Relaxed point defects in AlN (P63mc)

Each is one defect in a periodic cell, named by the atoms that it adds and removes. Nearby atoms may have rearranged, and its site needn't be the most stable one. Unless it was free, the lattice is the bulk crystal's, which may come from another functional.

One interstitial N atom (Al32N33, charge -1), loosely relaxed in r2SCAN:
65
Lattice="7.7672 2.6906 -4.9788 -1.5534 8.0719 -4.9788 7.7672 2.6906 4.9788" pbc="T T T"
N 7.83 9.801 -8.057
N 4.673 9.886 -8.056
Al 6.23 8.988 -7.461
Al 3.133 8.96 -7.449
N 7.753 6.318 -5.681
N 4.665 6.264 -5.55
N 3.114 8.938 -5.557
N 9.345 8.923 -5.551
N 6.223 8.971 -5.564
N 10.915 11.643 -5.551
Al 7.719 4.502 -5.188
Al 4.666 4.463 -4.963
Al 9.293 7.13 -4.976
Al 0.014 7.172 -4.976
Al 3.115 7.156 -4.959
Al 6.222 7.166 -4.966
Al 4.658 9.853 -4.972
Al 10.881 9.85 -4.966
Al 12.443 12.584 -4.979
Al 7.795 9.796 -4.913
N 7.289 4.77 -3.455
N 10.945 4.445 -3.075
N 1.564 4.456 -3.09
N 4.588 4.464 -3.056
N 9.304 7.137 -3.073
N 3.113 7.159 -3.061
N 6.182 7.237 -3.06
N 12.384 7.182 -3.077
N 4.678 9.854 -3.089
N 10.872 9.857 -3.067
N 13.945 9.883 -3.08
N 7.783 9.825 -3.033
Al 3.088 3.563 -2.46
Al 6.208 3.608 -2.454
Al 1.591 6.214 -2.474
Al 10.861 6.238 -2.478
Al 4.674 6.26 -2.492
Al 7.733 6.269 -2.46
Al 9.334 8.935 -2.471
Al 3.17 8.95 -2.474
Al 6.213 8.984 -2.461
Al 12.424 8.96 -2.473
Al 9.576 3.425 -2.325
N 8.046 4.277 -2.241
N 13.933 6.253 -0.702
N 1.546 0.889 -0.609
N 3.077 3.558 -0.567
N 10.87 6.249 -0.581
N 4.656 6.268 -0.589
N 6.216 8.989 -0.568
N 9.34 8.958 -0.58
N 6.118 3.556 -0.53
N 7.739 6.352 -0.542
N 9.476 3.484 -0.426
Al 7.797 4.453 -0.236
Al 3.105 1.766 0.004
Al 4.617 4.479 0.016
Al 6.188 7.194 0.013
Al 9.322 7.163 0.005
Al 10.936 4.475 0.066
N 7.77 4.473 1.826
N 10.906 4.473 1.947
Al 6.2 3.587 2.393
Al 9.321 3.575 2.434
Al 7.751 6.274 2.395
